Relaxed point defects in Ta4SiC2 (Cmcm)

Each is one defect in a periodic cell, named by the atoms that it adds and removes. Nearby atoms may have rearranged, and its site needn't be the most stable one. Unless it was free, the lattice is the bulk crystal's, which may come from another functional.

O in place of one C atom (C19OSi10Ta40), relaxed in r2SCAN:
70
Lattice="-8.2077 -5.1995 0 16.4155 0 0 0 0 11.0099" pbc="T T T"
Ta -4.937 -5.178 0.042
Ta 4.937 -5.178 0.042
Ta 8.208 -5.187 0.026
C -1.63 -1.416 0.693
C 1.63 -1.416 0.693
C 4.921 -1.401 0.68
O 8.208 -1.417 0.695
C 11.495 -1.401 0.68
Ta -3.283 -2.775 1.225
Ta 0 -2.806 1.215
Ta 3.283 -2.775 1.225
Ta 6.494 -2.825 1.234
Ta 9.922 -2.825 1.234
Si -4.912 -4.106 2.733
Si 4.912 -4.106 2.733
Si 8.208 -4.073 2.724
Si -1.635 -4.105 2.752
Si 1.635 -4.105 2.752
Ta 1.637 -0.791 2.76
Ta 4.93 -0.794 2.755
Ta 8.208 -0.824 2.75
Ta 11.486 -0.794 2.755
Ta 14.778 -0.791 2.76
Ta -3.277 -2.791 4.285
Ta 0 -2.798 4.285
Ta 3.277 -2.791 4.285
Ta 6.561 -2.805 4.285
Ta 9.854 -2.805 4.285
C -1.642 -1.43 4.826
C 1.642 -1.43 4.826
C 4.923 -1.434 4.818
C 8.208 -1.441 4.806
C 11.493 -1.434 4.818
Ta 0 -0.009 5.512
Ta 3.278 -0.011 5.528
Ta 6.571 -0.007 5.47
Ta 9.844 -0.007 5.47
Ta 13.137 -0.011 5.528
C -3.285 -3.783 6.183
C 0 -3.793 6.188
C 3.285 -3.783 6.183
C 6.57 -3.776 6.195
C 9.846 -3.776 6.195
Ta -1.639 -2.43 6.725
Ta 1.639 -2.43 6.725
Ta 4.93 -2.411 6.726
Ta 8.208 -2.412 6.731
Ta 11.485 -2.411 6.726
Ta -3.284 -4.41 8.249
Ta 3.284 -4.41 8.249
Si 0 -1.101 8.247
Si 3.276 -1.104 8.238
Si 13.14 -1.104 8.238
Ta -6.575 -4.394 8.273
Ta 0 -4.414 8.275
Ta 6.575 -4.394 8.273
Si 6.568 -1.11 8.28
Si 9.847 -1.11 8.28
Ta -1.63 -2.383 9.786
Ta 1.63 -2.383 9.786
Ta 4.91 -2.406 9.792
Ta 8.208 -2.404 9.809
Ta 11.506 -2.406 9.792
C -3.284 -3.764 10.316
C 0 -3.802 10.337
C 3.284 -3.764 10.316
C 6.557 -3.772 10.328
C 9.859 -3.772 10.328
Ta -1.753 -5.139 10.943
Ta 1.753 -5.139 10.943

Cu in place of one Ta atom (C20CuSi10Ta39), relaxed in r2SCAN:
70
Lattice="-8.2077 -5.1995 0 16.4155 0 0 0 0 11.0099" pbc="T T T"
Ta 3.289 -0.001 0.009
Ta 13.134 -0.001 0.009
C -1.65 -1.41 0.691
C 1.658 -1.41 0.691
C 4.928 -1.427 0.7
C 8.211 -1.406 0.674
C 11.495 -1.427 0.7
Ta -3.258 -2.797 1.233
Ta 3.265 -2.797 1.233
Ta 6.605 -2.761 1.216
Ta 9.817 -2.76 1.216
Ta 0.004 -2.729 1.211
Si -1.499 -4.201 2.754
Si 1.507 -4.201 2.754
Si -4.915 -4.073 2.754
Si 4.923 -4.073 2.754
Si 8.211 -4.098 2.754
Cu 8.209 -1.011 2.753
Ta 1.659 -0.769 2.754
Ta 4.939 -0.777 2.754
Ta 11.484 -0.777 2.754
Ta 14.764 -0.769 2.754
Ta -3.258 -2.797 4.275
Ta 3.265 -2.797 4.275
Ta 6.605 -2.761 4.291
Ta 9.817 -2.76 4.291
Ta 0.004 -2.728 4.296
C -1.65 -1.409 4.817
C 1.658 -1.409 4.817
C 4.928 -1.427 4.808
C 8.211 -1.406 4.834
C 11.495 -1.427 4.808
Ta 0.004 -0.003 5.517
Ta 3.288 0 5.499
Ta 6.589 -0.012 5.541
Ta 9.834 -0.012 5.542
Ta 13.134 0 5.498
C -3.28 -3.77 6.182
C 0.003 -3.756 6.181
C 3.288 -3.77 6.183
C 6.565 -3.771 6.181
C 9.857 -3.771 6.181
Ta -1.645 -2.4 6.725
Ta 1.652 -2.4 6.725
Ta 4.93 -2.399 6.717
Ta 11.492 -2.399 6.717
Ta 8.211 -2.429 6.758
Ta -6.552 -4.403 8.259
Ta -3.277 -4.398 8.259
Ta 0.004 -4.374 8.259
Ta 3.284 -4.398 8.259
Ta 6.559 -4.403 8.259
Si 0.004 -1.094 8.259
Si 3.294 -1.102 8.259
Si 6.576 -1.093 8.259
Si 9.847 -1.093 8.259
Si 13.128 -1.102 8.259
Ta -1.644 -2.4 9.792
Ta 1.652 -2.4 9.792
Ta 4.93 -2.399 9.8
Ta 8.211 -2.429 9.76
Ta 11.492 -2.399 9.8
C -3.28 -3.77 10.335
C 0.004 -3.756 10.336
C 3.288 -3.77 10.335
C 6.565 -3.771 10.336
C 9.857 -3.771 10.337
Ta 0.004 -0.004 11
Ta 6.589 -0.013 10.976
Ta 9.834 -0.012 10.976

Cu in place of one Si atom (C20CuSi9Ta40), relaxed in r2SCAN:
70
Lattice="-8.2077 -5.1995 0 16.4155 0 0 0 0 11.0099" pbc="T T T"
Ta -4.931 -5.195 0.03
Ta 4.939 -5.194 0.029
C -1.638 -1.426 0.679
C 1.645 -1.426 0.679
C 4.935 -1.424 0.691
C 8.211 -1.411 0.685
C 11.488 -1.424 0.691
Ta -3.295 -2.795 1.222
Ta 0.004 -2.783 1.211
Ta 3.303 -2.795 1.222
Ta 6.578 -2.758 1.219
Ta 9.844 -2.758 1.219
Si -4.981 -4.102 2.754
Si -1.639 -4.074 2.754
Si 1.646 -4.074 2.754
Si 4.988 -4.102 2.754
Cu 8.211 -4.116 2.754
Ta 1.625 -0.834 2.754
Ta 4.914 -0.756 2.754
Ta 8.211 -0.769 2.754
Ta 11.508 -0.755 2.754
Ta 14.798 -0.834 2.754
Ta -3.295 -2.795 4.286
Ta 0.004 -2.784 4.297
Ta 3.302 -2.795 4.286
Ta 6.578 -2.759 4.289
Ta 9.845 -2.759 4.289
C -1.638 -1.426 4.828
C 1.646 -1.426 4.828
C 4.935 -1.424 4.816
C 8.211 -1.411 4.823
C 11.488 -1.424 4.816
Ta -4.931 -5.195 5.478
Ta -1.635 -5.195 5.517
Ta 1.642 -5.195 5.517
Ta 4.939 -5.195 5.478
Ta 0.004 -0.032 5.594
C -3.297 -3.779 6.19
C 0.004 -3.776 6.194
C 3.304 -3.779 6.19
C 6.567 -3.773 6.183
C 9.855 -3.774 6.183
Ta -1.645 -2.418 6.727
Ta 1.652 -2.418 6.727
Ta 4.933 -2.404 6.729
Ta 8.211 -2.411 6.722
Ta 11.49 -2.404 6.729
Ta -6.556 -4.403 8.259
Ta -3.285 -4.406 8.259
Ta 0.004 -4.393 8.259
Ta 3.292 -4.407 8.259
Ta 6.564 -4.403 8.259
Si 0.004 -1.101 8.259
Si 3.286 -1.111 8.259
Si 6.575 -1.098 8.259
Si 9.848 -1.098 8.259
Si 13.137 -1.111 8.259
Ta -1.645 -2.418 9.791
Ta 1.652 -2.418 9.791
Ta 4.933 -2.404 9.789
Ta 8.211 -2.411 9.796
Ta 11.49 -2.404 9.789
C -3.297 -3.778 10.327
C 0.004 -3.776 10.324
C 3.304 -3.778 10.327
C 6.567 -3.773 10.335
C 9.856 -3.773 10.335
Ta 0.003 -0.031 10.923
Ta -1.635 -5.195 11
Ta 1.642 -5.195 11

Cu in place of one C atom (C19CuSi10Ta40), relaxed in r2SCAN:
70
Lattice="-8.2077 -5.1995 0 16.4155 0 0 0 0 11.0099" pbc="T T T"
Ta 8.208 -5.187 0.023
C -1.634 -1.428 0.685
C 1.634 -1.428 0.685
C 4.912 -1.414 0.677
C 11.503 -1.414 0.677
Cu 8.208 -1.196 0.775
Ta -3.281 -2.787 1.212
Ta 0 -2.819 1.187
Ta 3.281 -2.787 1.212
Ta 6.47 -2.846 1.226
Ta 9.946 -2.846 1.226
Si 8.208 -4.05 2.704
Ta 1.628 -0.794 2.75
Ta 14.788 -0.794 2.75
Si -4.909 -4.118 2.762
Si -1.653 -4.077 2.757
Si 1.653 -4.077 2.757
Si 4.909 -4.118 2.762
Ta 4.955 -0.801 2.755
Ta 11.461 -0.801 2.755
Ta 8.208 -0.728 3.037
Ta -3.286 -2.773 4.288
Ta 0 -2.804 4.303
Ta 3.286 -2.773 4.288
Ta 6.57 -2.808 4.313
Ta 9.846 -2.808 4.313
C -1.637 -1.427 4.814
C 1.637 -1.427 4.814
C 4.933 -1.427 4.824
C 11.482 -1.427 4.824
C 8.208 -1.46 4.958
Ta 0 -0.037 5.533
Ta 3.278 0 5.489
Ta 13.138 0 5.489
Ta 6.547 -0.008 5.585
Ta 9.869 -0.008 5.585
C -3.293 -3.773 6.169
C 0 -3.774 6.201
C 3.293 -3.773 6.169
C 6.564 -3.801 6.205
C 9.852 -3.801 6.205
Ta -1.649 -2.407 6.719
Ta 1.649 -2.407 6.719
Ta 4.931 -2.425 6.723
Ta 11.485 -2.425 6.723
Ta 8.208 -2.467 6.774
Ta -3.302 -4.389 8.229
Ta 3.302 -4.389 8.229
Si 0 -1.119 8.232
Ta -6.55 -4.462 8.255
Ta 6.55 -4.462 8.255
Ta 0 -4.389 8.265
Si 3.304 -1.126 8.252
Si 6.556 -1.078 8.254
Si 9.859 -1.078 8.254
Si 13.112 -1.126 8.252
Ta 8.208 -2.473 9.691
Ta -1.637 -2.372 9.772
Ta 1.637 -2.372 9.772
Ta 4.946 -2.416 9.78
Ta 11.469 -2.416 9.78
C 0 -3.756 10.303
C 6.565 -3.793 10.315
C 9.85 -3.793 10.315
C -3.317 -3.749 10.3
C 3.317 -3.749 10.3
Ta -1.803 -5.151 10.832
Ta 1.803 -5.151 10.832
Ta 3.263 -0.011 10.999
Ta 13.153 -0.011 10.999

Cd in place of one Ta atom (C20CdSi10Ta39), relaxed in r2SCAN:
70
Lattice="-8.2077 -5.1995 0 16.4155 0 0 0 0 11.0099" pbc="T T T"
Ta 3.294 -0.001 0.009
Ta 13.122 -0.001 0.009
C 8.208 -1.446 0.545
C -1.658 -1.412 0.686
C 1.658 -1.412 0.686
C 4.949 -1.416 0.692
C 11.466 -1.416 0.692
Ta -3.304 -2.775 1.211
Ta 3.304 -2.775 1.211
Ta 6.603 -2.787 1.189
Ta 9.813 -2.787 1.189
Ta 0 -2.737 1.202
Si -4.925 -4.082 2.752
Si 4.925 -4.082 2.752
Si 8.208 -4.107 2.752
Si -1.622 -4.029 2.752
Si 1.622 -4.029 2.752
Ta 1.663 -0.788 2.752
Ta 4.96 -0.765 2.752
Cd 8.208 -0.848 2.752
Ta 11.455 -0.765 2.752
Ta 14.752 -0.788 2.752
Ta -3.304 -2.775 4.294
Ta 3.304 -2.775 4.294
Ta 6.603 -2.787 4.316
Ta 9.813 -2.787 4.316
Ta 0 -2.737 4.303
C -1.658 -1.412 4.819
C 1.658 -1.412 4.819
C 4.949 -1.416 4.813
C 11.466 -1.416 4.813
C 8.208 -1.446 4.96
Ta 0 -0.026 5.531
Ta 3.294 -0.001 5.496
Ta 13.122 -0.001 5.496
Ta 6.577 -0.03 5.604
Ta 9.838 -0.03 5.604
C -3.289 -3.772 6.185
C 0 -3.758 6.182
C 3.289 -3.772 6.185
C 6.559 -3.795 6.195
C 9.856 -3.795 6.195
Ta -1.653 -2.404 6.723
Ta 1.653 -2.404 6.723
Ta 4.936 -2.411 6.729
Ta 11.48 -2.411 6.729
Ta 8.208 -2.475 6.796
Ta -6.546 -4.449 8.257
Ta -3.281 -4.403 8.257
Ta 0 -4.363 8.257
Ta 3.281 -4.403 8.257
Ta 6.546 -4.449 8.257
Si 0 -1.122 8.257
Si 3.302 -1.121 8.257
Si 6.577 -1.087 8.257
Si 9.839 -1.087 8.257
Si 13.113 -1.121 8.257
Ta 8.208 -2.475 9.719
Ta -1.653 -2.404 9.792
Ta 1.653 -2.404 9.792
Ta 4.936 -2.411 9.786
Ta 11.48 -2.411 9.786
C -3.289 -3.772 10.329
C 0 -3.758 10.333
C 3.289 -3.772 10.329
C 6.559 -3.795 10.32
C 9.856 -3.795 10.32
Ta 6.577 -0.03 10.911
Ta 9.838 -0.03 10.911
Ta 0 -0.026 10.984

Cd in place of one Si atom (C20CdSi9Ta40), relaxed in r2SCAN:
70
Lattice="-8.2077 -5.1995 0 16.4155 0 0 0 0 11.0099" pbc="T T T"
Ta 3.265 -0.004 0.008
Ta 13.151 -0.004 0.008
C -1.645 -1.445 0.654
C 1.645 -1.445 0.654
C 4.907 -1.401 0.679
C 8.208 -1.393 0.679
C 11.508 -1.401 0.679
Ta -3.316 -2.817 1.207
Ta 0 -2.803 1.193
Ta 3.316 -2.817 1.207
Ta 6.527 -2.696 1.183
Ta 9.889 -2.696 1.183
Cd 8.208 -4.153 2.752
Si -5.019 -4.106 2.752
Si -1.647 -4.058 2.752
Si 1.647 -4.058 2.752
Si 5.019 -4.106 2.752
Ta 1.691 -0.977 2.752
Ta 14.724 -0.977 2.752
Ta 8.208 -0.755 2.752
Ta 4.894 -0.728 2.752
Ta 11.521 -0.728 2.752
Ta -3.316 -2.817 4.298
Ta 0 -2.803 4.312
Ta 3.316 -2.817 4.298
Ta 6.527 -2.696 4.322
Ta 9.889 -2.696 4.322
C 4.907 -1.401 4.826
C 8.208 -1.393 4.826
C 11.508 -1.401 4.826
C -1.645 -1.445 4.851
C 1.645 -1.445 4.851
Ta -1.641 -5.188 5.537
Ta 1.641 -5.188 5.537
Ta 3.265 -0.004 5.496
Ta 13.151 -0.004 5.496
Ta 0 -0.047 5.626
C -3.307 -3.782 6.202
C 0 -3.78 6.206
C 3.307 -3.782 6.202
C 6.567 -3.767 6.181
C 9.849 -3.767 6.181
Ta -1.65 -2.431 6.738
Ta 1.65 -2.431 6.738
Ta 4.923 -2.402 6.744
Ta 8.208 -2.405 6.721
Ta 11.493 -2.402 6.744
Ta -6.567 -4.392 8.257
Ta -3.294 -4.421 8.257
Ta 0 -4.408 8.257
Ta 3.294 -4.421 8.257
Ta 6.567 -4.392 8.257
Si 0 -1.099 8.257
Si 3.271 -1.104 8.257
Si 6.571 -1.102 8.257
Si 9.844 -1.102 8.257
Si 13.145 -1.104 8.257
Ta -1.65 -2.431 9.777
Ta 1.65 -2.431 9.777
Ta 4.923 -2.402 9.771
Ta 8.208 -2.405 9.793
Ta 11.493 -2.402 9.771
C -3.307 -3.782 10.313
C 0 -3.78 10.309
C 3.307 -3.782 10.313
C 6.567 -3.767 10.334
C 9.849 -3.767 10.334
Ta 0 -0.047 10.889
Ta -1.641 -5.188 10.978
Ta 1.641 -5.188 10.978

Cd in place of one C atom (C19CdSi10Ta40), relaxed in r2SCAN:
70
Lattice="-8.2077 -5.1995 0 16.4155 0 0 0 0 11.0099" pbc="T T T"
Ta 0.004 -0.011 0.019
Ta 3.252 -0.02 0.001
Ta 13.17 -0.019 0.002
C -1.625 -1.447 0.682
C 1.632 -1.447 0.682
C 4.93 -1.409 0.666
C 11.492 -1.409 0.664
Cd 8.213 -0.955 0.907
Ta 0.004 -2.864 1.166
Ta 6.456 -2.889 1.234
Ta 9.967 -2.89 1.234
Ta -3.301 -2.784 1.194
Ta 3.308 -2.784 1.196
Si 8.211 -4.078 2.701
Ta 1.636 -0.82 2.743
Ta 5.001 -0.792 2.749
Ta 11.421 -0.791 2.748
Ta 14.787 -0.82 2.743
Si -4.901 -4.141 2.771
Si 4.908 -4.141 2.769
Si -1.68 -4.009 2.762
Si 1.685 -4.01 2.765
Ta 8.208 -0.545 3.302
Ta 0.003 -2.808 4.32
Ta 6.588 -2.812 4.318
Ta 9.834 -2.811 4.318
Ta -3.311 -2.745 4.288
Ta 3.318 -2.746 4.288
C -1.641 -1.424 4.815
C 1.648 -1.425 4.815
C 4.955 -1.418 4.823
C 11.467 -1.417 4.822
C 8.211 -1.491 5.065
Ta -4.924 -5.19 5.466
Ta 4.932 -5.19 5.469
Ta 0.003 -0.054 5.53
Ta 6.529 -0.018 5.671
Ta 9.894 -0.017 5.668
C -3.298 -3.762 6.149
C 3.305 -3.761 6.149
C 0.004 -3.759 6.219
C 6.566 -3.818 6.205
C 9.857 -3.818 6.204
Ta -1.656 -2.4 6.718
Ta 1.663 -2.4 6.718
Ta 4.946 -2.43 6.723
Ta 11.477 -2.43 6.722
Ta 8.211 -2.517 6.82
Ta -3.311 -4.387 8.202
Ta 3.319 -4.386 8.203
Si 0.004 -1.134 8.23
Si 3.317 -1.14 8.245
Si 6.561 -1.08 8.244
Si 9.863 -1.08 8.243
Si 13.106 -1.14 8.244
Ta -6.541 -4.486 8.259
Ta 6.549 -4.485 8.26
Ta 0.004 -4.389 8.261
Ta 8.212 -2.482 9.697
Ta -1.637 -2.369 9.761
Ta 1.645 -2.368 9.761
Ta 4.965 -2.426 9.76
Ta 11.458 -2.427 9.759
C 0.003 -3.773 10.284
C 6.572 -3.809 10.314
C 9.851 -3.809 10.314
C -3.362 -3.721 10.274
C 3.37 -3.72 10.275
Ta -1.93 -5.146 10.67
Ta 1.938 -5.147 10.667

As in place of one Ta atom (AsC20Si10Ta39), relaxed in r2SCAN:
70
Lattice="-8.2077 -5.1995 0 16.4155 0 0 0 0 11.0099" pbc="T T T"
Ta -4.917 -5.19 0.011
Ta 4.917 -5.19 0.011
C 8.208 -1.384 0.593
C -1.655 -1.409 0.69
C 1.655 -1.409 0.69
C 4.921 -1.416 0.703
C 11.495 -1.416 0.703
Ta -3.268 -2.786 1.231
Ta 3.268 -2.786 1.231
Ta 6.573 -2.777 1.205
Ta 9.842 -2.777 1.205
Ta 0 -2.721 1.208
Si -1.484 -4.213 2.752
Si 1.484 -4.213 2.752
Si -4.917 -4.054 2.752
Si 4.917 -4.054 2.752
Si 8.208 -4.098 2.752
As 8.208 -1.209 2.752
Ta 1.667 -0.757 2.752
Ta 14.749 -0.757 2.752
Ta 4.901 -0.748 2.752
Ta 11.514 -0.748 2.752
Ta -3.268 -2.786 4.274
Ta 3.268 -2.786 4.274
Ta 6.573 -2.777 4.3
Ta 9.842 -2.777 4.3
Ta 0 -2.721 4.297
C -1.655 -1.409 4.815
C 1.655 -1.409 4.815
C 4.921 -1.416 4.802
C 11.495 -1.416 4.802
C 8.208 -1.384 4.912
Ta -4.917 -5.19 5.494
Ta 4.917 -5.19 5.494
Ta 0 -0.015 5.511
Ta 6.573 -0.022 5.605
Ta 9.842 -0.022 5.605
C -3.286 -3.763 6.183
C 0 -3.755 6.178
C 3.286 -3.763 6.183
C 6.549 -3.785 6.193
C 9.866 -3.785 6.193
Ta 8.208 -2.456 6.748
Ta -1.651 -2.396 6.722
Ta 1.651 -2.396 6.722
Ta 4.924 -2.4 6.724
Ta 11.491 -2.4 6.724
Ta -6.558 -4.419 8.257
Ta -3.281 -4.4 8.257
Ta 0 -4.361 8.257
Ta 3.281 -4.4 8.257
Ta 6.558 -4.419 8.257
Si 0 -1.106 8.257
Si 3.292 -1.105 8.257
Si 6.579 -1.09 8.257
Si 9.837 -1.09 8.257
Si 13.123 -1.105 8.257
Ta 8.208 -2.456 9.766
Ta -1.651 -2.396 9.793
Ta 1.651 -2.396 9.793
Ta 4.924 -2.4 9.791
Ta 11.491 -2.4 9.791
C -3.286 -3.763 10.332
C 0 -3.755 10.336
C 3.286 -3.763 10.332
C 6.549 -3.785 10.322
C 9.866 -3.785 10.322
Ta 6.573 -0.022 10.91
Ta 9.842 -0.022 10.91
Ta 0 -0.015 11.004

As in place of one Si atom (AsC20Si9Ta40), relaxed in r2SCAN:
70
Lattice="-8.2077 -5.1995 0 16.4155 0 0 0 0 11.0099" pbc="T T T"
Ta -4.92 -5.199 0.001
Ta 4.928 -5.199 0.001
C -1.632 -1.416 0.678
C 1.639 -1.417 0.678
C 4.927 -1.418 0.685
C 8.211 -1.424 0.702
C 11.495 -1.418 0.685
Ta -3.277 -2.783 1.212
Ta 0.004 -2.786 1.216
Ta 3.285 -2.783 1.212
Ta 6.556 -2.778 1.218
Ta 9.867 -2.778 1.218
Si -4.909 -4.09 2.753
Si -1.646 -4.071 2.754
Si 1.653 -4.072 2.754
Si 4.917 -4.09 2.753
As 8.211 -4.109 2.754
Ta 1.67 -0.815 2.754
Ta 4.933 -0.79 2.754
Ta 11.49 -0.79 2.754
Ta 14.753 -0.815 2.754
Ta 8.211 -0.745 2.754
Ta -3.278 -2.782 4.296
Ta 0.004 -2.787 4.291
Ta 3.285 -2.782 4.296
Ta 6.556 -2.778 4.289
Ta 9.866 -2.778 4.289
C -1.633 -1.416 4.83
C 1.64 -1.417 4.829
C 4.927 -1.418 4.823
C 8.211 -1.424 4.805
C 11.495 -1.418 4.823
Ta -4.92 -5.199 5.508
Ta -1.64 -5.198 5.508
Ta 1.647 -5.198 5.508
Ta 4.927 -5.199 5.508
Ta 0.004 -0.026 5.591
C -3.28 -3.776 6.193
C 0.004 -3.778 6.194
C 3.287 -3.776 6.193
C 6.571 -3.772 6.189
C 9.852 -3.772 6.189
Ta -1.637 -2.415 6.731
Ta 1.644 -2.415 6.731
Ta 4.929 -2.411 6.726
Ta 8.211 -2.402 6.72
Ta 11.494 -2.412 6.726
Ta -6.559 -4.4 8.259
Ta -3.281 -4.409 8.259
Ta 0.004 -4.417 8.259
Ta 3.288 -4.409 8.259
Ta 6.566 -4.4 8.259
Si 0.004 -1.096 8.259
Si 3.285 -1.105 8.258
Si 6.568 -1.108 8.259
Si 9.855 -1.108 8.259
Si 13.137 -1.105 8.258
Ta -1.637 -2.415 9.786
Ta 1.644 -2.415 9.786
Ta 4.929 -2.412 9.791
Ta 8.211 -2.402 9.797
Ta 11.494 -2.412 9.791
C -3.28 -3.776 10.325
C 0.004 -3.778 10.324
C 3.288 -3.776 10.325
C 6.571 -3.772 10.329
C 9.852 -3.772 10.328
Ta 0.004 -0.026 10.926
Ta -1.64 -5.198 11.008
Ta 1.647 -5.198 11.008

As in place of one C atom (AsC19Si10Ta40), relaxed in r2SCAN:
70
Lattice="-8.2077 -5.1995 0 16.4155 0 0 0 0 11.0099" pbc="T T T"
Ta 0.004 -0.015 0.019
C -1.632 -1.432 0.686
C 1.639 -1.432 0.687
C 4.924 -1.404 0.679
C 11.498 -1.404 0.679
As 8.212 -1.241 0.754
Ta 6.455 -2.879 1.247
Ta 9.967 -2.879 1.247
Ta -3.294 -2.776 1.207
Ta 0.004 -2.802 1.185
Ta 3.301 -2.775 1.207
Si 8.211 -4.097 2.728
Si -4.893 -4.125 2.792
Si 4.9 -4.126 2.791
Si -1.67 -4.043 2.768
Si 1.678 -4.043 2.77
Ta 1.647 -0.804 2.751
Ta 4.953 -0.796 2.772
Ta 11.469 -0.797 2.772
Ta 14.776 -0.805 2.75
Ta 8.211 -0.659 3.066
Ta -3.289 -2.766 4.297
Ta 0.004 -2.808 4.302
Ta 3.297 -2.766 4.298
Ta 6.576 -2.808 4.302
Ta 9.846 -2.808 4.302
C -1.634 -1.426 4.819
C 1.641 -1.426 4.819
C 4.941 -1.424 4.831
C 11.482 -1.425 4.831
C 8.211 -1.454 4.958
Ta -4.925 -5.196 5.491
Ta 4.932 -5.196 5.491
Ta 0.004 -0.03 5.523
Ta 6.549 -0.012 5.59
Ta 9.874 -0.012 5.588
C -3.29 -3.767 6.171
C 0.004 -3.766 6.204
C 3.297 -3.767 6.172
C 6.573 -3.798 6.201
C 9.849 -3.798 6.201
Ta -1.649 -2.404 6.724
Ta 1.656 -2.404 6.724
Ta 4.944 -2.42 6.727
Ta 11.479 -2.421 6.727
Ta 8.211 -2.462 6.772
Ta -3.298 -4.384 8.228
Ta 3.305 -4.384 8.228
Si 0.004 -1.121 8.233
Si 3.31 -1.12 8.239
Si 6.561 -1.075 8.25
Si 13.112 -1.121 8.238
Ta -6.545 -4.459 8.256
Ta 6.552 -4.459 8.256
Ta 0.004 -4.382 8.26
Si 9.861 -1.076 8.251
Ta 8.211 -2.502 9.69
Ta -1.643 -2.366 9.769
Ta 1.651 -2.365 9.769
Ta 4.946 -2.419 9.769
Ta 11.476 -2.419 9.769
C 0.003 -3.751 10.301
C 6.566 -3.801 10.32
C 9.857 -3.801 10.32
C -3.337 -3.722 10.293
C 3.345 -3.721 10.294
Ta -1.85 -5.136 10.792
Ta 1.857 -5.136 10.791
Ta 3.27 -0.014 11.005
Ta 13.152 -0.013 11.005

Cr in place of one Ta atom (C20CrSi10Ta39, net moment 2.5 μB), relaxed in r2SCAN:
70
Lattice="-8.2077 -5.1995 0 16.4155 0 0 0 0 11.0099" pbc="T T T"
Ta 3.287 -0.001 0.008
Ta 6.586 -0.005 0.002
Ta 9.83 -0.005 0.002
Ta 13.129 -0.001 0.008
C -1.651 -1.412 0.688
C 1.651 -1.412 0.688
C 4.921 -1.43 0.696
C 8.208 -1.415 0.722
C 11.494 -1.43 0.696
Ta -3.259 -2.802 1.234
Ta 3.259 -2.802 1.234
Ta 6.574 -2.781 1.223
Ta 9.841 -2.781 1.223
Ta 0 -2.732 1.218
Si -1.526 -4.188 2.752
Si 1.526 -4.188 2.752
Si -4.911 -4.087 2.752
Si 4.911 -4.087 2.752
Si 8.208 -4.083 2.752
Cr 8.208 -0.933 2.752
Ta 1.647 -0.766 2.752
Ta 4.939 -0.789 2.752
Ta 11.477 -0.789 2.752
Ta 14.769 -0.766 2.752
Ta -3.259 -2.802 4.271
Ta 3.259 -2.802 4.271
Ta 6.574 -2.781 4.282
Ta 9.841 -2.781 4.282
Ta 0 -2.732 4.286
C -1.651 -1.412 4.817
C 1.651 -1.412 4.817
C 4.921 -1.43 4.809
C 8.208 -1.415 4.783
C 11.494 -1.43 4.809
Ta 8.208 -5.192 5.517
Ta 3.287 -0.001 5.497
Ta 6.586 -0.005 5.503
Ta 9.83 -0.005 5.503
Ta 13.129 -0.001 5.497
C -3.278 -3.778 6.182
C 0 -3.769 6.173
C 3.278 -3.778 6.182
C 6.561 -3.77 6.186
C 9.855 -3.77 6.186
Ta -1.644 -2.409 6.721
Ta 1.644 -2.409 6.721
Ta 4.922 -2.405 6.715
Ta 8.208 -2.409 6.726
Ta 11.493 -2.405 6.715
Ta -6.563 -4.397 8.257
Ta -3.281 -4.404 8.257
Ta 0 -4.394 8.257
Ta 3.281 -4.404 8.257
Ta 6.563 -4.397 8.257
Si 0 -1.097 8.257
Si 3.283 -1.103 8.257
Si 6.569 -1.102 8.257
Si 9.847 -1.102 8.257
Si 13.132 -1.103 8.257
Ta -1.644 -2.409 9.794
Ta 1.644 -2.409 9.794
Ta 4.922 -2.405 9.8
Ta 8.208 -2.409 9.789
Ta 11.493 -2.405 9.8
C -3.278 -3.778 10.333
C 0 -3.769 10.341
C 3.278 -3.778 10.333
C 6.561 -3.77 10.329
C 9.855 -3.77 10.329
Ta 8.208 -5.192 10.998

Cr in place of one Si atom (C20CrSi9Ta40), relaxed in r2SCAN:
70
Lattice="-8.2077 -5.1995 0 16.4155 0 0 0 0 11.0099" pbc="T T T"
Ta 3.275 -0.001 0.008
Ta 13.147 -0.001 0.008
C -1.636 -1.432 0.684
C 1.643 -1.432 0.684
C 4.922 -1.414 0.69
C 8.211 -1.396 0.658
C 11.501 -1.414 0.69
Ta -3.297 -2.79 1.224
Ta 0.004 -2.802 1.208
Ta 3.304 -2.79 1.224
Ta 6.61 -2.772 1.215
Ta 9.812 -2.772 1.215
Si -4.989 -4.114 2.753
Si -1.64 -4.082 2.754
Si 1.647 -4.082 2.754
Si 4.996 -4.114 2.753
Cr 8.212 -4.054 2.753
Ta 1.573 -0.801 2.754
Ta 4.919 -0.771 2.754
Ta 8.211 -0.778 2.754
Ta 11.504 -0.771 2.754
Ta 14.849 -0.801 2.754
Ta -3.297 -2.79 4.284
Ta 0.004 -2.802 4.3
Ta 3.304 -2.79 4.284
Ta 6.611 -2.773 4.292
Ta 9.812 -2.773 4.293
C -1.637 -1.432 4.824
C 1.644 -1.432 4.824
C 4.922 -1.415 4.817
C 8.211 -1.397 4.849
C 11.501 -1.415 4.817
Ta -1.643 -5.198 5.522
Ta 1.65 -5.198 5.522
Ta 3.275 -0.002 5.5
Ta 13.148 -0.002 5.501
Ta 0.004 -0.018 5.562
C -3.293 -3.777 6.186
C 0.004 -3.78 6.2
C 3.3 -3.777 6.186
C 6.572 -3.774 6.188
C 9.85 -3.774 6.188
Ta -1.642 -2.416 6.729
Ta 1.649 -2.416 6.729
Ta 4.93 -2.405 6.725
Ta 8.211 -2.408 6.74
Ta 11.493 -2.405 6.725
Ta -6.563 -4.414 8.259
Ta -3.289 -4.402 8.259
Ta 0.003 -4.404 8.259
Ta 3.296 -4.402 8.259
Ta 6.57 -4.414 8.259
Si 0.004 -1.112 8.259
Si 3.285 -1.11 8.258
Si 6.564 -1.094 8.259
Si 9.859 -1.094 8.259
Si 13.137 -1.11 8.258
Ta -1.642 -2.416 9.788
Ta 1.649 -2.416 9.788
Ta 4.93 -2.404 9.792
Ta 8.211 -2.407 9.777
Ta 11.493 -2.404 9.793
C -3.293 -3.776 10.331
C 0.004 -3.779 10.318
C 3.3 -3.776 10.331
C 6.572 -3.773 10.329
C 9.85 -3.773 10.329
Ta -1.643 -5.197 10.995
Ta 1.65 -5.197 10.995
Ta 0.004 -0.017 10.955
